Relaxed structures: Fm-3m YB12(111) on P63/mmc SrIn2P2(0001)

4 cells of YB12(111) on 7 of SrIn2P2(0001), with [01-1] along [5-4-10]; the film is strained by +2.6% and +2.6% in the plane and −0.3% along its normal. The learned potential PET-MAD placed the film on the substrate, for up to three pairs of terminations. DFT then relaxed up to 6 Å on each side of the interface, with the rest of the substrate held and the rest of the film rigid, and the same atoms of each slab alone.

The interface (144 B, 42 In, 42 P, 21 Sr and 12 Y atoms), relaxed in r2SCAN+rVV10:
261
Lattice="-2.0538 10.6718 0 -8.2152 -7.1145 0 0 0 51.2" pbc="T T F"
In -8.216 -2.37 6.835
In -4.108 -2.37 6.835
In -6.162 1.188 6.835
In -2.054 1.188 6.835
In -8.216 4.745 6.835
In -4.108 4.745 6.835
In -2.054 8.302 6.835
P -8.215 -4.74 8.047
P -6.161 -1.183 8.047
P -2.054 -1.183 8.047
P -8.215 2.375 8.047
P -4.108 2.375 8.047
P -6.161 5.932 8.047
P -2.054 5.932 8.047
Sr -6.161 -3.556 9.974
Sr -8.215 0.002 9.974
Sr -4.107 0.002 9.974
Sr 0 0.002 9.974
Sr -6.161 3.559 9.974
Sr -2.054 3.559 9.974
Sr -4.107 7.116 9.974
P -8.215 -2.372 11.957
P -4.108 -2.372 11.957
P -6.161 1.186 11.957
P -2.054 1.186 11.957
P -8.215 4.743 11.957
P -4.108 4.743 11.957
P -2.054 8.3 11.957
In -8.215 -4.743 13.092
In -6.161 -1.186 13.092
In -2.054 -1.186 13.092
In -8.215 2.372 13.092
In -4.108 2.372 13.092
In -6.161 5.929 13.092
In -2.054 5.929 13.092
In -8.215 -4.743 15.871
In -6.161 -1.186 15.871
In -2.054 -1.186 15.871
In -8.215 2.372 15.871
In -4.108 2.372 15.871
In -6.161 5.929 15.871
In -2.054 5.929 15.871
P -8.215 -2.372 17.005
P -4.108 -2.372 17.005
P -6.161 1.186 17.005
P -2.054 1.186 17.005
P -8.215 4.743 17.005
P -4.108 4.743 17.005
P -2.054 8.3 17.005
Sr -6.161 -3.557 18.951
Sr -8.215 0 18.951
Sr -4.108 0 18.951
Sr 0 0 18.951
Sr -6.161 3.557 18.951
Sr -2.054 3.557 18.951
Sr -4.108 7.115 18.951
P -8.215 -4.743 20.897
P -6.161 -1.186 20.897
P -2.054 -1.186 20.897
P -8.215 2.372 20.897
P -4.108 2.372 20.897
P -6.161 5.929 20.897
P -2.054 5.929 20.897
In -8.215 -2.372 22.032
In -4.108 -2.372 22.032
In -6.161 1.186 22.032
In -2.054 1.186 22.032
In -8.215 4.743 22.032
In -4.108 4.743 22.032
In -2.054 8.3 22.032
In -8.215 -2.372 24.811
In -4.108 -2.372 24.811
In -6.161 1.186 24.811
In -2.054 1.186 24.811
In -8.215 4.743 24.811
In -4.108 4.743 24.811
In -2.054 8.3 24.811
P -8.215 -4.743 25.945
P -6.161 -1.186 25.945
P -2.054 -1.186 25.945
P -8.215 2.372 25.945
P -4.108 2.372 25.945
P -6.161 5.929 25.945
P -2.054 5.929 25.945
Sr -6.162 -3.57 27.875
Sr -8.215 -0.004 27.912
Sr -4.123 0.027 27.91
Sr -6.131 3.549 27.907
Sr -2.065 3.532 27.906
Sr -10.265 3.559 27.893
Sr -4.121 7.108 27.878
P -8.223 -2.434 29.787
P -4.143 -2.35 29.76
P -2.057 1.163 29.844
P -8.149 4.729 29.808
P -2.101 8.28 29.791
P -6.169 1.234 29.893
P -4.066 4.733 29.919
In -6.231 -1.164 30.906
In -8.153 -4.818 30.959
In -2.126 -1.217 30.968
In -8.305 2.372 30.966
In -1.975 5.913 31.004
In -6.101 5.995 31
In -4.029 2.407 31.274
B -0.495 1.49 33.146
B -4.526 6.213 33.146
B -7.26 -4.428 33.198
B -4.59 -2.097 33.202
B -6.224 -1.509 33.158
B -3.228 -0.832 33.228
B -8.334 0.831 33.202
B -3.506 0.875 33.239
B -2.18 2.07 33.196
B -5.606 3.244 33.178
B -4.219 4.449 33.21
B -7.68 5.707 33.194
B -1.558 6.824 33.182
B -6.28 6.854 33.219
B -3.219 7.322 33.169
B -2.228 10.454 33.171
B -7.551 -2.662 33.319
B -6.691 0.296 33.263
B -5.325 1.502 33.321
B -9.118 2.313 33.261
B -2.566 3.867 33.29
B -6.926 4.205 33.311
B -1.25 5.037 33.312
B -3.509 9.196 33.251
B -7.659 -5.512 34.627
B -6.957 -0.883 34.644
B -8.365 -1.982 34.722
B -3.488 -1.935 34.651
B -8.68 -0.25 34.665
B -4.228 1.587 34.725
B -2.879 2.778 34.712
B -4.577 3.329 34.689
B -9.296 3.365 34.673
B -7.987 4.531 34.675
B -5.223 6.945 34.658
B -3.86 8.149 34.665
Y -5.927 -3.33 35.336
Y -1.828 0.235 35.338
Y -7.003 2.081 35.308
Y -2.839 5.58 35.371
B -8.321 -4.762 36.038
B -4.199 -1.171 36.036
B -5.942 -0.636 36.039
B -9.356 0.583 36.04
B -5.253 4.157 36.047
B -5.571 5.959 36.043
B -2.845 8.324 36.042
B -8.693 -2.985 36.064
B -4.585 0.591 36.061
B -9.676 2.385 36.052
B -1.831 2.945 36.056
B -6.955 4.761 36.052
B -7.279 -4.545 37.501
B -7.63 -2.746 37.503
B -4.559 -2.186 37.503
B -6.292 -1.59 37.503
B -3.172 -0.987 37.501
B -6.636 0.21 37.501
B -8.306 0.791 37.501
B -3.523 0.811 37.503
B -5.253 1.413 37.502
B -0.452 1.371 37.503
B -2.185 1.967 37.503
B -8.657 2.59 37.503
B -5.586 3.15 37.503
B -7.319 3.746 37.503
B -2.528 3.768 37.501
B -4.198 4.348 37.501
B -1.145 4.97 37.502
B -7.663 5.546 37.501
B -4.55 6.147 37.503
B -6.28 6.749 37.502
B -1.479 6.707 37.503
B -3.212 7.303 37.503
B -3.555 9.104 37.501
B -2.172 10.306 37.502
B -7.979 -3.751 38.962
B -5.253 -1.383 38.963
B -3.871 -0.193 38.962
B -5.593 0.408 38.962
B -9.006 1.585 38.962
B -1.145 2.174 38.963
B -6.28 3.953 38.963
B -1.485 3.965 38.962
B -4.898 5.143 38.962
B -6.62 5.744 38.962
B -2.172 7.51 38.963
B -2.512 9.301 38.962
Y -7.987 -0.982 39.656
Y -3.879 2.576 39.656
Y -9.014 4.354 39.656
Y -4.906 7.911 39.656
B -5.244 -4.145 40.333
B -6.964 -3.554 40.333
B -5.593 -2.361 40.333
B -1.136 -0.587 40.333
B -2.856 0.003 40.333
B -6.271 1.191 40.333
B -1.485 1.197 40.333
B -7.991 1.782 40.333
B -6.62 2.975 40.333
B -2.163 4.749 40.333
B -3.883 5.339 40.333
B -2.512 6.532 40.333
B -7.321 -4.554 41.787
B -7.667 -2.759 41.788
B -4.55 -2.154 41.785
B -6.278 -1.552 41.788
B -3.214 -0.997 41.787
B -6.611 0.183 41.789
B -8.348 0.781 41.787
B -3.56 0.798 41.788
B -5.229 1.378 41.787
B -0.443 1.404 41.785
B -2.17 2.005 41.788
B -8.694 2.577 41.788
B -5.577 3.182 41.785
B -2.504 3.741 41.789
B -7.305 3.784 41.788
B -4.241 4.339 41.787
B -1.121 4.935 41.787
B -7.638 5.519 41.789
B -4.587 6.134 41.788
B -6.256 6.714 41.787
B -1.469 6.74 41.785
B -3.197 7.341 41.788
B -3.53 9.076 41.789
B -2.148 10.271 41.787
B -6.271 -4.312 43.245
B -4.939 -3.162 43.244
B -6.601 -2.582 43.247
B -2.163 -0.755 43.245
B -0.831 0.395 43.244
B -7.298 1.024 43.245
B -2.493 0.976 43.247
B -5.966 2.174 43.244
B -7.628 2.754 43.247
B -3.19 4.581 43.245
B -1.858 5.731 43.244
B -3.52 6.311 43.247
Y -4.911 -0.391 43.906
Y -0.804 3.167 43.906
Y -5.938 4.945 43.906
Y -1.831 8.503 43.906
B -7.87 -6.491 44.398
B -6.658 -5.439 44.407
B -3.763 -2.934 44.398
B -2.55 -1.882 44.407
B -7.38 -1.677 44.407
B -8.897 -1.156 44.398
B -7.685 -0.104 44.407
B -3.272 1.88 44.407
B -4.79 2.402 44.398
B -3.577 3.454 44.407
B -8.406 3.659 44.407
B -4.299 7.216 44.407

The strained slab of Fm-3m YB12(111) alone (144 B and 12 Y atoms), relaxed in r2SCAN+rVV10:
156
Lattice="-2.0538 10.6718 0 -8.2152 -7.1145 0 0 0 25.6" pbc="T T F"
B -8.954 2.366 7.05
B -8.955 0.589 7.135
B -4.867 4.065 7.14
B -5.244 5.773 7.113
B -2.458 9.727 7.147
B -7.775 -4.774 7.183
B -8.191 -3.119 7.182
B -4.208 0.529 7.153
B -2.076 6.538 7.244
B -4.776 -4.132 7.286
B -5.183 -2.511 7.269
B -0.143 0.63 7.331
B -5.935 1.16 7.344
B -3.395 1.924 7.268
B -1.777 4.842 7.322
B -3.068 8.179 7.326
B -6.92 -1.889 7.403
B -4.328 -1.077 7.357
B -6.089 2.829 7.413
B -7.276 -0.008 7.452
B -7.749 3.405 7.499
B -3.151 3.648 7.472
B -8.196 5.334 7.481
B -3.909 6.805 7.504
B -8.581 -2.179 8.706
B -3.832 -2.134 8.709
B -8.879 -0.37 8.708
B -9.494 3.191 8.701
B -4.736 3.255 8.734
B -5.418 6.724 8.685
B -4.21 7.989 8.74
B -7.705 -5.688 8.766
B -4.555 1.431 8.751
B -3.109 2.546 8.846
B -7.231 -1 8.859
B -8.097 4.345 8.881
Y -2.144 -0.024 9.291
Y -6.257 -3.53 9.46
Y -7.252 1.78 9.521
Y -3.13 5.327 9.537
B -8.517 -4.935 10.13
B -8.912 -3.161 10.128
B -4.479 -1.361 10.136
B -9.606 0.42 10.112
B -4.827 0.422 10.145
B -9.921 2.214 10.117
B -2.032 2.709 10.148
B -5.419 4.003 10.149
B -5.775 5.771 10.125
B -3.106 8.164 10.122
B -6.183 -0.784 10.171
B -7.114 4.575 10.197
B -7.515 -4.727 11.594
B -7.866 -2.928 11.596
B -4.795 -2.368 11.596
B -6.528 -1.772 11.596
B -3.408 -1.17 11.594
B -6.872 0.028 11.594
B -8.542 0.609 11.594
B -3.759 0.629 11.596
B -5.489 1.231 11.595
B -0.688 1.189 11.596
B -2.421 1.785 11.596
B -8.893 2.408 11.596
B -5.822 2.968 11.596
B -7.555 3.564 11.596
B -2.764 3.586 11.594
B -4.434 4.166 11.594
B -1.381 4.788 11.595
B -7.899 5.364 11.594
B -4.786 5.965 11.596
B -1.715 6.525 11.596
B -6.516 6.567 11.595
B -3.448 7.121 11.596
B -3.791 8.922 11.594
B -2.408 10.124 11.595
B -8.215 -3.933 13.054
B -5.489 -1.565 13.056
B -4.108 -0.375 13.054
B -5.829 0.226 13.055
B -9.242 1.403 13.054
B -1.382 1.992 13.056
B -6.516 3.771 13.056
B -1.721 3.783 13.055
B -5.135 4.961 13.054
B -6.856 5.562 13.055
B -2.409 7.328 13.056
B -2.748 9.119 13.055
Y -8.223 -1.164 13.749
Y -4.115 2.393 13.749
Y -9.25 4.172 13.749
Y -5.142 7.729 13.749
B -5.48 -4.327 14.426
B -7.2 -3.736 14.426
B -5.829 -2.543 14.425
B -1.372 -0.769 14.426
B -3.092 -0.179 14.426
B -6.507 1.009 14.426
B -1.721 1.014 14.425
B -8.227 1.6 14.426
B -6.856 2.793 14.425
B -2.399 4.566 14.426
B -4.119 5.157 14.426
B -2.748 6.35 14.425
B -7.557 -4.737 15.88
B -7.903 -2.941 15.881
B -4.786 -2.336 15.878
B -6.514 -1.734 15.881
B -3.45 -1.179 15.88
B -6.847 0.001 15.882
B -8.584 0.599 15.88
B -3.796 0.616 15.881
B -5.465 1.196 15.88
B -0.679 1.222 15.878
B -2.406 1.823 15.881
B -8.93 2.395 15.881
B -5.813 3 15.878
B -7.541 3.602 15.881
B -2.74 3.558 15.882
B -4.477 4.157 15.88
B -1.358 4.753 15.88
B -7.874 5.337 15.882
B -4.823 5.952 15.881
B -6.492 6.532 15.88
B -1.706 6.558 15.878
B -3.433 7.159 15.881
B -3.767 8.894 15.882
B -2.385 10.089 15.88
B -6.507 -4.494 17.338
B -5.175 -3.344 17.337
B -6.837 -2.764 17.34
B -2.399 -0.937 17.338
B -1.067 0.213 17.337
B -7.534 0.842 17.338
B -2.729 0.793 17.34
B -6.202 1.992 17.337
B -7.864 2.572 17.34
B -3.426 4.399 17.338
B -2.094 5.549 17.337
B -3.756 6.129 17.34
Y -5.147 -0.573 17.999
Y -1.04 2.985 17.999
Y -6.174 4.763 17.999
Y -2.067 8.32 17.999
B -8.106 -6.674 18.491
B -6.894 -5.622 18.5
B -3.999 -3.116 18.491
B -2.786 -2.064 18.5
B -7.616 -1.859 18.5
B -9.133 -1.338 18.491
B -7.921 -0.286 18.5
B -3.508 1.698 18.5
B -5.026 2.22 18.491
B -3.813 3.272 18.5
B -8.643 3.476 18.5
B -4.535 7.034 18.5

The interface (144 B, 42 In, 42 P, 21 Sr and 12 Y atoms), relaxed in r2SCAN+rVV10:
261
Lattice="-2.0538 10.6718 0 -8.2152 -7.1145 0 0 0 51.2" pbc="T T F"
In -8.216 -2.37 6.686
In -4.108 -2.37 6.686
In -6.162 1.188 6.686
In -2.054 1.188 6.686
In -8.216 4.745 6.686
In -4.108 4.745 6.686
In -2.054 8.302 6.686
P -8.215 -4.74 7.899
P -6.161 -1.183 7.899
P -2.054 -1.183 7.899
P -8.215 2.375 7.899
P -4.108 2.375 7.899
P -6.161 5.932 7.899
P -2.054 5.932 7.899
Sr -6.161 -3.556 9.826
Sr -8.215 0.002 9.826
Sr -4.107 0.002 9.826
Sr 0 0.002 9.826
Sr -6.161 3.559 9.826
Sr -2.054 3.559 9.826
Sr -4.107 7.116 9.826
P -8.215 -2.372 11.809
P -4.108 -2.372 11.809
P -6.161 1.186 11.809
P -2.054 1.186 11.809
P -8.215 4.743 11.809
P -4.108 4.743 11.809
P -2.054 8.3 11.809
In -8.215 -4.743 12.943
In -6.161 -1.186 12.943
In -2.054 -1.186 12.943
In -8.215 2.372 12.943
In -4.108 2.372 12.943
In -6.161 5.929 12.943
In -2.054 5.929 12.943
In -8.215 -4.743 15.722
In -6.161 -1.186 15.722
In -2.054 -1.186 15.722
In -8.215 2.372 15.722
In -4.108 2.372 15.722
In -6.161 5.929 15.722
In -2.054 5.929 15.722
P -8.215 -2.372 16.857
P -4.108 -2.372 16.857
P -6.161 1.186 16.857
P -2.054 1.186 16.857
P -8.215 4.743 16.857
P -4.108 4.743 16.857
P -2.054 8.3 16.857
Sr -6.161 -3.557 18.803
Sr -8.215 0 18.803
Sr -4.108 0 18.803
Sr 0 0 18.803
Sr -6.161 3.557 18.803
Sr -2.054 3.557 18.803
Sr -4.108 7.115 18.803
P -8.215 -4.743 20.749
P -6.161 -1.186 20.749
P -2.054 -1.186 20.749
P -8.215 2.372 20.749
P -4.108 2.372 20.749
P -6.161 5.929 20.749
P -2.054 5.929 20.749
In -8.215 -2.372 21.883
In -4.108 -2.372 21.883
In -6.161 1.186 21.883
In -2.054 1.186 21.883
In -8.215 4.743 21.883
In -4.108 4.743 21.883
In -2.054 8.3 21.883
In -8.215 -2.372 24.662
In -4.108 -2.372 24.662
In -6.161 1.186 24.662
In -2.054 1.186 24.662
In -8.215 4.743 24.662
In -4.108 4.743 24.662
In -2.054 8.3 24.662
P -8.215 -4.743 25.797
P -6.161 -1.186 25.797
P -2.054 -1.186 25.797
P -8.215 2.372 25.797
P -4.108 2.372 25.797
P -6.161 5.929 25.797
P -2.054 5.929 25.797
Sr 0 0 27.687
Sr -6.19 3.544 27.726
Sr -2.029 3.54 27.723
Sr -4.106 7.143 27.723
Sr -6.186 -3.541 27.776
Sr -8.188 0.012 27.776
Sr -4.111 -0.03 27.776
P -4.108 4.742 29.494
P -2.036 1.106 29.594
P -8.294 4.765 29.598
P -1.997 8.355 29.593
P -4.114 -2.503 29.828
P -8.326 -2.302 29.83
P -6.049 1.245 29.828
In -6.161 -1.187 30.799
In -3.829 2.525 30.82
In -6.167 5.607 30.823
In -2.328 6.092 30.821
In -8.285 -4.755 30.868
In -2.01 -1.239 30.866
In -8.194 2.432 30.875
B -1.062 2.561 32.972
B -2.751 3.061 32.986
B -7.53 3.2 32.979
B -6.25 4.421 32.99
B -3.326 6.77 32.995
B -3.736 8.484 32.97
B -6.473 -2.066 33.222
B -5.237 -1.009 33.221
B -6.769 -0.469 33.22
B -2.302 1.489 33.31
B -7.832 4.813 33.313
B -2.187 7.941 33.304
Y -8.214 -7.098 33.671
Y -5.14 1.814 33.679
Y -1.035 5.344 33.68
Y -6.139 7.127 33.677
B -8.278 -4.34 34.34
B -2.364 -1.428 34.337
B -7.556 0.463 34.349
B -7.84 2.234 34.348
B -3.453 3.937 34.291
B -5.142 4.587 34.294
B -3.73 5.726 34.299
B -6.583 -4.921 34.372
B -6.891 -3.204 34.358
B -4.039 -0.8 34.352
B -2.711 0.334 34.376
B -9.192 1.05 34.369
B -2.387 4.173 35.75
B -5.458 -4.72 35.801
B -5.799 -2.949 35.792
B -7.537 -2.338 35.805
B -4.461 -1.78 35.804
B -7.879 -0.595 35.789
B -4.797 0.036 35.778
B -6.483 0.613 35.789
B -1.686 0.62 35.827
B -3.433 1.216 35.809
B -0.356 1.78 35.806
B -6.82 2.41 35.799
B -8.563 3 35.81
B -3.761 2.959 35.791
B -5.48 3.566 35.762
B -0.712 3.591 35.782
B -8.905 4.729 35.822
B -5.839 5.363 35.787
B -2.72 5.959 35.797
B -4.455 6.543 35.762
B -1.373 7.113 35.81
B -4.788 8.284 35.789
B -1.726 8.932 35.811
B -3.399 9.505 35.793
B -4.453 3.757 37.244
B -3.07 4.954 37.247
B -4.8 5.554 37.247
B -7.54 -5.132 37.265
B -6.157 -3.935 37.264
B -7.892 -3.344 37.255
B -3.418 -1.588 37.254
B -2.041 -0.395 37.267
B -8.553 0.205 37.261
B -3.771 0.208 37.262
B -7.173 1.407 37.256
B -8.898 2.001 37.267
Y -6.161 -1.175 37.938
Y -2.054 2.382 37.938
Y -7.188 4.161 37.938
Y -3.08 7.718 37.938
B -7.872 -6.109 38.633
B -5.141 -3.749 38.631
B -8.55 -2.562 38.632
B -3.764 -2.552 38.633
B -8.899 -0.773 38.633
B -1.033 -0.192 38.631
B -4.442 0.995 38.632
B -6.168 1.587 38.631
B -9.576 2.774 38.632
B -4.791 2.784 38.633
B -2.06 5.144 38.631
B -5.469 6.331 38.632
B -6.831 -5.904 40.094
B -8.562 -5.302 40.092
B -5.494 -4.748 40.093
B -8.895 -3.565 40.093
B -5.837 -2.947 40.091
B -7.507 -2.367 40.091
B -2.724 -2.347 40.094
B -4.454 -1.745 40.092
B -1.386 -1.19 40.093
B -7.858 -0.568 40.094
B -9.588 0.034 40.092
B -4.787 -0.008 40.093
B -6.52 0.588 40.093
B -1.729 0.61 40.091
B -3.4 1.191 40.091
B -9.922 1.771 40.093
B -6.864 2.389 40.091
B -8.534 2.969 40.091
B -3.751 2.989 40.094
B -5.481 3.591 40.092
B -2.413 4.146 40.093
B -5.814 5.328 40.093
B -2.756 5.946 40.091
B -4.426 6.527 40.091
B -5.472 0.819 41.524
B -1.365 4.376 41.524
B -6.499 6.155 41.524
B -2.392 9.712 41.524
B -4.787 -2.742 41.561
B -8.213 -1.555 41.561
B -0.68 0.815 41.561
B -4.105 2.002 41.561
B -5.814 2.594 41.561
B -9.239 3.781 41.561
B -1.706 6.151 41.561
B -5.132 7.338 41.561
Y -7.202 -4.173 42.186
Y -3.094 -0.616 42.186
Y -8.229 1.162 42.186
Y -4.121 4.72 42.186
B -5.819 -0.186 42.857
B -1.711 3.371 42.857
B -6.846 5.15 42.857
B -2.738 8.707 42.857
B -5.445 -1.915 42.955
B -7.182 -1.311 42.953
B -1.337 1.643 42.955
B -3.075 2.247 42.953
B -6.472 3.421 42.955
B -8.209 4.025 42.953
B -2.364 6.978 42.955
B -4.102 7.583 42.953
B -5.929 -3.187 44.322
B -7.59 -2.608 44.324
B -4.812 -0.363 44.258
B -6.725 0.296 44.256
B -1.821 0.37 44.322
B -3.482 0.95 44.324
B -6.955 2.149 44.322
B -8.617 2.728 44.324
B -0.705 3.195 44.258
B -2.617 3.854 44.256
B -5.839 4.973 44.258
B -7.752 5.632 44.256
B -2.848 5.706 44.322
B -4.509 6.285 44.324
B -1.732 8.531 44.258
B -3.644 9.19 44.256
B -4.529 -2.072 44.537
B -8.003 -0.871 44.539
B -0.421 1.485 44.537
B -3.896 2.686 44.539
B -5.556 3.264 44.537
B -9.03 4.465 44.539
B -1.448 6.821 44.537
B -4.923 8.022 44.539

The strained slab of Fm-3m YB12(111) alone (144 B and 12 Y atoms), relaxed in r2SCAN+rVV10:
156
Lattice="-2.0538 10.6718 0 -8.2152 -7.1145 0 0 0 25.6" pbc="T T F"
B -6.467 -2.061 7.123
B -5.25 -1.009 7.121
B -6.771 -0.481 7.122
B -2.36 1.496 7.123
B -1.143 2.549 7.121
B -2.664 3.076 7.122
B -7.494 3.275 7.123
B -6.277 4.327 7.121
B -7.798 4.855 7.122
B -3.387 6.832 7.123
B -2.17 7.885 7.121
B -3.691 8.412 7.122
Y -8.212 -7.099 7.592
Y -4.105 -3.541 7.592
Y -9.239 -1.763 7.592
Y -5.132 1.795 7.592
B -6.521 -4.917 8.276
B -8.191 -4.339 8.276
B -6.854 -3.178 8.283
B -2.413 -1.36 8.276
B -4.084 -0.782 8.276
B -7.548 0.419 8.276
B -2.747 0.38 8.283
B -9.218 0.997 8.276
B -7.881 2.158 8.283
B -3.441 3.976 8.276
B -5.111 4.554 8.276
B -3.774 5.716 8.283
B -5.454 -4.722 9.723
B -5.798 -2.946 9.738
B -7.54 -2.342 9.737
B -4.457 -1.784 9.734
B -1.347 -1.165 9.724
B -7.876 -0.599 9.734
B -4.801 0.032 9.723
B -6.481 0.614 9.723
B -1.691 0.611 9.738
B -3.433 1.215 9.738
B -0.349 1.773 9.734
B -6.825 2.39 9.738
B -8.567 2.994 9.738
B -3.768 2.958 9.735
B -5.484 3.552 9.734
B -0.693 3.589 9.724
B -2.374 4.171 9.723
B -8.903 4.737 9.734
B -5.828 5.367 9.724
B -2.718 5.947 9.738
B -4.46 6.551 9.737
B -1.376 7.109 9.734
B -4.795 8.294 9.734
B -1.72 8.925 9.724
B -7.534 -5.137 11.196
B -6.15 -3.945 11.197
B -7.879 -3.343 11.198
B -3.427 -1.58 11.196
B -2.043 -0.388 11.197
B -8.561 0.199 11.196
B -3.771 0.214 11.198
B -7.177 1.391 11.197
B -8.906 1.993 11.198
B -4.454 3.756 11.196
B -3.069 4.948 11.197
B -4.798 5.55 11.198
Y -6.161 -1.176 11.876
Y -2.054 2.381 11.876
Y -7.188 4.159 11.876
Y -3.08 7.717 11.876
B -7.872 -6.11 12.571
B -5.14 -3.75 12.569
B -8.549 -2.564 12.57
B -3.764 -2.553 12.571
B -8.899 -0.775 12.571
B -1.033 -0.193 12.569
B -4.442 0.994 12.57
B -6.167 1.586 12.569
B -9.576 2.772 12.57
B -4.791 2.783 12.571
B -2.06 5.143 12.569
B -5.469 6.33 12.57
B -6.831 -5.905 14.032
B -8.562 -5.303 14.03
B -5.493 -4.749 14.031
B -8.895 -3.567 14.031
B -5.837 -2.949 14.029
B -7.507 -2.368 14.029
B -2.724 -2.348 14.032
B -4.454 -1.746 14.03
B -1.386 -1.192 14.031
B -7.858 -0.569 14.032
B -9.588 0.033 14.03
B -4.787 -0.009 14.031
B -6.52 0.587 14.031
B -1.729 0.609 14.029
B -3.4 1.189 14.029
B -9.922 1.769 14.031
B -6.864 2.387 14.029
B -8.534 2.968 14.029
B -3.751 2.988 14.032
B -5.481 3.59 14.03
B -2.413 4.144 14.031
B -5.814 5.327 14.031
B -2.756 5.945 14.029
B -4.426 6.525 14.029
B -4.787 -2.744 15.499
B -8.212 -1.556 15.499
B -5.472 0.818 15.462
B -0.679 0.814 15.499
B -4.105 2.001 15.499
B -5.814 2.592 15.499
B -9.239 3.78 15.499
B -1.365 4.375 15.462
B -1.706 6.15 15.499
B -6.499 6.154 15.462
B -5.132 7.337 15.499
B -2.392 9.711 15.462
Y -7.202 -4.175 16.124
Y -3.094 -0.617 16.124
Y -8.229 1.161 16.124
Y -4.121 4.718 16.124
B -5.819 -0.188 16.795
B -1.711 3.37 16.795
B -6.846 5.148 16.795
B -2.738 8.706 16.795
B -5.445 -1.916 16.893
B -7.182 -1.312 16.891
B -1.337 1.641 16.893
B -3.075 2.245 16.891
B -6.472 3.42 16.893
B -8.209 4.024 16.891
B -2.364 6.977 16.893
B -4.101 7.581 16.891
B -4.812 -0.364 18.196
B -6.725 0.295 18.194
B -0.705 3.193 18.196
B -2.617 3.852 18.194
B -5.839 4.972 18.196
B -7.752 5.631 18.194
B -1.732 8.529 18.196
B -3.644 9.188 18.194
B -5.928 -3.188 18.26
B -7.59 -2.609 18.262
B -1.821 0.369 18.26
B -3.482 0.948 18.262
B -6.955 2.147 18.26
B -8.617 2.727 18.262
B -2.848 5.705 18.26
B -4.509 6.284 18.262
B -4.529 -2.074 18.475
B -8.003 -0.872 18.477
B -0.421 1.484 18.475
B -3.896 2.685 18.477
B -5.556 3.262 18.475
B -9.03 4.464 18.477
B -1.448 6.82 18.475
B -4.923 8.021 18.477
